Relaxed structures: Fm-3m PbS(100) on Pm-3m CsPbF3(100)

5 cells of PbS(100) on 4 of CsPbF3(100), with [031] along [010]; the film is strained by +2.2% and +2.2% in the plane and −0.5% along its normal. The learned potential PET-MAD placed the film on the substrate, for up to three pairs of terminations. DFT then relaxed up to 6 Å on each side of the interface, with the rest of the substrate held and the rest of the film rigid, and the same atoms of each slab alone.

The interface (16 Cs, 48 F, 56 Pb and 40 S atoms), relaxed in r2SCAN+rVV10:
160
Lattice="9.603 0 0 0 9.603 0 0 0 53.76" pbc="T T F"
Pb 2.391 2.399 6.884
Pb 7.192 2.399 6.884
Pb 2.391 7.2 6.884
Pb 7.192 7.2 6.884
F 2.389 0.002 7.293
F 7.191 0.002 7.293
F 4.801 2.4 7.294
F 9.602 2.4 7.294
F 2.389 4.804 7.293
F 7.191 4.804 7.293
F 4.801 7.201 7.294
F 9.602 7.201 7.294
F 2.397 2.399 9.092
F 7.199 2.399 9.092
F 2.397 7.201 9.092
F 7.199 7.201 9.092
Cs 4.796 -0.001 9.232
Cs 9.597 -0.001 9.232
Cs 4.796 4.801 9.232
Cs 9.597 4.801 9.232
F 2.401 0 11.582
F 7.202 0 11.582
F 0 2.401 11.582
Pb 2.401 2.401 11.582
F 4.801 2.401 11.582
Pb 7.202 2.401 11.582
F 2.401 4.801 11.582
F 7.202 4.801 11.582
F 0 7.202 11.582
Pb 2.401 7.202 11.582
F 4.801 7.202 11.582
Pb 7.202 7.202 11.582
Cs 0 0 13.983
Cs 4.801 0 13.983
F 2.401 2.401 13.983
F 7.202 2.401 13.983
Cs 0 4.801 13.983
Cs 4.801 4.801 13.983
F 2.401 7.202 13.983
F 7.202 7.202 13.983
F 2.401 0 16.384
F 7.202 0 16.384
F 0 2.401 16.384
Pb 2.401 2.401 16.384
F 4.801 2.401 16.384
Pb 7.202 2.401 16.384
F 2.401 4.801 16.384
F 7.202 4.801 16.384
F 0 7.202 16.384
Pb 2.401 7.202 16.384
F 4.801 7.202 16.384
Pb 7.202 7.202 16.384
Cs 0 0 18.784
Cs 4.801 0 18.784
F 2.401 2.401 18.784
F 7.202 2.401 18.784
Cs 0 4.801 18.784
Cs 4.801 4.801 18.784
F 2.401 7.202 18.784
F 7.202 7.202 18.784
F 4.954 2.412 20.741
F 7.197 9.455 20.732
F 2.388 0.13 20.772
F 4.669 7.196 20.762
F 0.161 2.449 20.973
F 7.27 4.642 21.004
F 2.338 4.938 21.008
F 9.461 7.137 21.033
Pb 7.218 2.317 21.148
Pb 2.486 2.417 21.137
Pb 2.387 7.277 21.149
Pb 7.126 7.193 21.16
Cs 4.779 0.038 22.97
Cs 0.02 4.712 23.01
Cs 4.789 4.827 23.142
Cs 0.021 9.591 23.144
F 2.259 1.757 23.506
F 6.448 2.518 23.489
F 3.136 7.163 23.502
F 7.236 8.033 23.483
Pb 2.058 1.355 26.104
S 8.731 2.04 26.136
Pb 6.066 2.783 26.101
S 2.842 4.004 26.146
S 6.754 5.767 26.148
Pb 3.537 6.949 26.099
Pb 7.498 8.427 26.097
S 4.816 0.081 26.249
S 0.892 7.73 26.159
Pb 9.593 4.915 26.494
S 1.939 1.081 29.001
Pb 8.667 1.913 29.022
S 5.799 2.941 28.995
Pb 2.972 3.951 29.026
Pb 6.621 5.821 29.025
S 3.807 6.822 29.002
Pb 0.934 7.868 29.029
S 7.661 8.692 28.995
Pb 4.8 0.082 29.074
S 0.003 4.886 29.134
S 4.801 0.084 32.058
Pb 1.92 1.044 32.058
S 8.642 2.004 32.058
Pb 5.761 2.965 32.058
S 2.881 3.925 32.058
Pb 0 4.885 32.058
S 6.722 5.845 32.058
Pb 3.841 6.806 32.058
S 0.96 7.766 32.058
Pb 7.682 8.726 32.058
Pb 4.801 0.084 35.016
S 1.92 1.044 35.016
Pb 8.642 2.004 35.016
S 5.761 2.965 35.016
Pb 2.881 3.925 35.016
S 0 4.885 35.016
Pb 6.722 5.845 35.016
S 3.841 6.806 35.016
Pb 0.96 7.766 35.016
S 7.682 8.726 35.016
S 4.801 0.084 37.974
Pb 1.92 1.044 37.974
S 8.642 2.004 37.974
Pb 5.761 2.965 37.974
S 2.881 3.925 37.974
Pb 0 4.885 37.974
S 6.722 5.845 37.974
Pb 3.841 6.806 37.974
S 0.96 7.766 37.974
Pb 7.682 8.726 37.974
Pb 4.801 0.084 40.932
S 1.92 1.044 40.932
Pb 8.642 2.004 40.932
S 5.761 2.965 40.932
Pb 2.881 3.925 40.932
S 0 4.885 40.932
Pb 6.722 5.845 40.932
S 3.841 6.806 40.932
Pb 0.96 7.766 40.932
S 7.682 8.726 40.932
Pb 1.925 1.037 44.048
Pb 5.766 2.958 44.048
Pb 0.005 4.878 44.048
Pb 3.846 6.799 44.048
Pb 7.687 8.719 44.048
S 4.811 0.075 44.078
S 8.653 1.996 44.078
S 2.891 3.916 44.078
S 6.732 5.837 44.078
S 0.97 7.757 44.078
Pb 4.793 0.081 46.823
S 1.945 1.036 46.8
Pb 8.634 2.002 46.823
S 5.786 2.957 46.8
Pb 2.872 3.922 46.823
S 0.024 4.877 46.8
Pb 6.713 5.843 46.823
S 3.865 6.798 46.8
Pb 0.951 7.763 46.823
S 7.706 8.719 46.8

The strained slab of Fm-3m PbS(100) alone (40 Pb and 40 S atoms), relaxed in r2SCAN+rVV10:
80
Lattice="9.603 0 0 0 9.603 0 0 0 34.56" pbc="T T F"
Pb 7.592 8.664 6.95
S 4.909 0.132 6.985
Pb 1.831 0.981 6.95
S 8.751 2.053 6.985
Pb 5.672 2.902 6.95
S 2.989 3.973 6.985
Pb 9.513 4.822 6.95
S 6.83 5.894 6.985
Pb 3.751 6.743 6.95
S 1.068 7.814 6.985
Pb 4.811 0.083 9.742
S 1.955 1.054 9.706
Pb 8.652 2.004 9.742
S 5.796 2.975 9.706
Pb 2.891 3.924 9.742
S 0.034 4.895 9.706
Pb 6.732 5.845 9.742
S 3.875 6.816 9.706
Pb 0.97 7.766 9.742
S 7.716 8.737 9.706
S 4.8 0.084 12.846
Pb 1.919 1.044 12.846
S 8.641 2.004 12.846
Pb 5.76 2.965 12.846
S 2.879 3.925 12.846
Pb 9.601 4.885 12.846
S 6.721 5.845 12.846
Pb 3.84 6.806 12.846
S 0.959 7.766 12.846
Pb 7.681 8.726 12.846
Pb 4.8 0.084 15.804
S 1.919 1.044 15.804
Pb 8.641 2.004 15.804
S 5.76 2.965 15.804
Pb 2.879 3.925 15.804
S 9.601 4.885 15.804
Pb 6.721 5.845 15.804
S 3.84 6.806 15.804
Pb 0.959 7.766 15.804
S 7.681 8.726 15.804
S 4.8 0.084 18.762
Pb 1.919 1.044 18.762
S 8.641 2.004 18.762
Pb 5.76 2.965 18.762
S 2.879 3.925 18.762
Pb 9.601 4.885 18.762
S 6.721 5.845 18.762
Pb 3.84 6.806 18.762
S 0.959 7.766 18.762
Pb 7.681 8.726 18.762
Pb 4.8 0.084 21.72
S 1.919 1.044 21.72
Pb 8.641 2.004 21.72
S 5.76 2.965 21.72
Pb 2.879 3.925 21.72
S 9.601 4.885 21.72
Pb 6.721 5.845 21.72
S 3.84 6.806 21.72
Pb 0.959 7.766 21.72
S 7.681 8.726 21.72
Pb 1.924 1.037 24.836
Pb 5.765 2.957 24.836
Pb 0.004 4.878 24.836
Pb 3.845 6.799 24.836
Pb 7.686 8.719 24.836
S 4.81 0.075 24.866
S 8.652 1.996 24.866
S 2.89 3.916 24.866
S 6.731 5.837 24.866
S 0.969 7.757 24.866
Pb 4.791 0.081 27.61
S 1.944 1.036 27.587
Pb 8.633 2.001 27.61
S 5.785 2.957 27.587
Pb 2.871 3.922 27.61
S 0.023 4.877 27.587
Pb 6.712 5.843 27.61
S 3.864 6.798 27.587
Pb 0.95 7.763 27.61
S 7.705 8.718 27.587

The interface (16 Cs, 48 F, 56 Pb and 40 S atoms), relaxed in r2SCAN+rVV10:
160
Lattice="9.603 0 0 0 9.603 0 0 0 53.76" pbc="T T F"
F 2.376 2.401 6.681
F 7.177 2.401 6.681
F 2.376 7.202 6.681
F 7.177 7.202 6.681
Cs 0.022 0.003 6.845
Cs 4.823 0.003 6.845
Cs 0.022 4.804 6.845
Cs 4.823 4.804 6.845
F 2.346 0.023 8.872
F 7.148 0.023 8.872
F 0.057 2.371 8.867
F 4.858 2.371 8.867
F 2.346 4.824 8.872
F 7.148 4.824 8.872
F 0.057 7.172 8.867
F 4.858 7.172 8.867
Pb 2.434 2.416 8.98
Pb 7.235 2.416 8.98
Pb 2.434 7.218 8.98
Pb 7.235 7.218 8.98
Cs 0 0 11.521
Cs 4.801 0 11.521
F 2.401 2.401 11.521
F 7.202 2.401 11.521
Cs 0 4.801 11.521
Cs 4.801 4.801 11.521
F 2.401 7.202 11.521
F 7.202 7.202 11.521
F 2.401 0 13.921
F 7.202 0 13.921
F 0 2.401 13.921
Pb 2.401 2.401 13.921
F 4.801 2.401 13.921
Pb 7.202 2.401 13.921
F 2.401 4.801 13.921
F 7.202 4.801 13.921
F 0 7.202 13.921
Pb 2.401 7.202 13.921
F 4.801 7.202 13.921
Pb 7.202 7.202 13.921
Cs 0 0 16.322
Cs 4.801 0 16.322
F 2.401 2.401 16.322
F 7.202 2.401 16.322
Cs 0 4.801 16.322
Cs 4.801 4.801 16.322
F 2.401 7.202 16.322
F 7.202 7.202 16.322
F 2.401 0 18.723
F 7.202 0 18.723
F 0 2.401 18.723
Pb 2.401 2.401 18.723
F 4.801 2.401 18.723
Pb 7.202 2.401 18.723
F 2.401 4.801 18.723
F 7.202 4.801 18.723
F 0 7.202 18.723
Pb 2.401 7.202 18.723
F 4.801 7.202 18.723
Pb 7.202 7.202 18.723
Cs 4.805 0.029 20.915
Cs 4.824 4.803 21.084
Cs 0.019 9.6 21.096
F 2.256 2.516 21.195
F 7.304 2.572 21.195
F 2.258 7.074 21.201
F 7.393 7.101 21.203
Cs 0.002 4.816 21.279
F 2.512 0.054 22.843
F 4.844 2.32 22.842
F 4.769 7.305 22.789
F 7.112 9.581 22.815
F 0.059 2.274 23.278
F 7.076 4.764 23.264
F 2.572 4.874 23.279
F 9.551 7.387 23.324
Pb 2.42 2.3 23.411
Pb 7.093 2.408 23.409
Pb 2.542 7.229 23.407
Pb 7.197 7.345 23.408
Pb 4.814 0.08 26.399
S 1.938 0.947 26.426
Pb 8.893 1.971 26.386
S 5.73 2.962 26.427
Pb 2.924 4.138 26.373
S 0.06 4.875 26.423
Pb 6.711 5.601 26.391
S 3.984 6.76 26.417
Pb 0.743 7.783 26.359
S 7.74 8.803 26.415
S 4.839 0.071 29.133
Pb 1.949 1.043 29.217
S 8.705 1.98 29.189
Pb 5.802 2.952 29.218
S 2.933 3.933 29.184
Pb 0.038 4.881 29.2
S 6.752 5.811 29.19
Pb 3.856 6.795 29.213
S 0.977 7.763 29.18
Pb 7.714 8.707 29.21
Pb 4.839 0.074 32.269
S 1.958 1.035 32.269
Pb 8.68 1.995 32.269
S 5.799 2.955 32.269
Pb 2.918 3.916 32.269
S 0.038 4.876 32.269
Pb 6.76 5.836 32.269
S 3.879 6.796 32.269
Pb 0.998 7.757 32.269
S 7.72 8.717 32.269
S 4.839 0.074 35.227
Pb 1.958 1.035 35.227
S 8.68 1.995 35.227
Pb 5.799 2.955 35.227
S 2.918 3.916 35.227
Pb 0.038 4.876 35.227
S 6.76 5.836 35.227
Pb 3.879 6.796 35.227
S 0.998 7.757 35.227
Pb 7.72 8.717 35.227
Pb 4.839 0.074 38.185
S 1.958 1.035 38.185
Pb 8.68 1.995 38.185
S 5.799 2.955 38.185
Pb 2.918 3.916 38.185
S 0.038 4.876 38.185
Pb 6.76 5.836 38.185
S 3.879 6.796 38.185
Pb 0.998 7.757 38.185
S 7.72 8.717 38.185
S 4.839 0.074 41.143
Pb 1.958 1.035 41.143
S 8.68 1.995 41.143
Pb 5.799 2.955 41.143
S 2.918 3.916 41.143
Pb 0.038 4.876 41.143
S 6.76 5.836 41.143
Pb 3.879 6.796 41.143
S 0.998 7.757 41.143
Pb 7.72 8.717 41.143
Pb 4.844 0.067 44.259
S 1.968 1.026 44.289
Pb 8.685 1.988 44.259
S 5.81 2.947 44.289
Pb 2.923 3.909 44.259
S 0.048 4.867 44.289
Pb 6.765 5.829 44.259
S 3.889 6.788 44.289
Pb 1.003 7.75 44.259
S 7.73 8.708 44.289
S 4.864 0.067 47.011
Pb 1.949 1.032 47.034
S 8.705 1.987 47.011
Pb 5.791 2.953 47.034
S 2.943 3.908 47.011
Pb 0.029 4.873 47.034
S 6.784 5.828 47.011
Pb 3.87 6.794 47.034
S 1.022 7.749 47.011
Pb 7.711 8.714 47.034
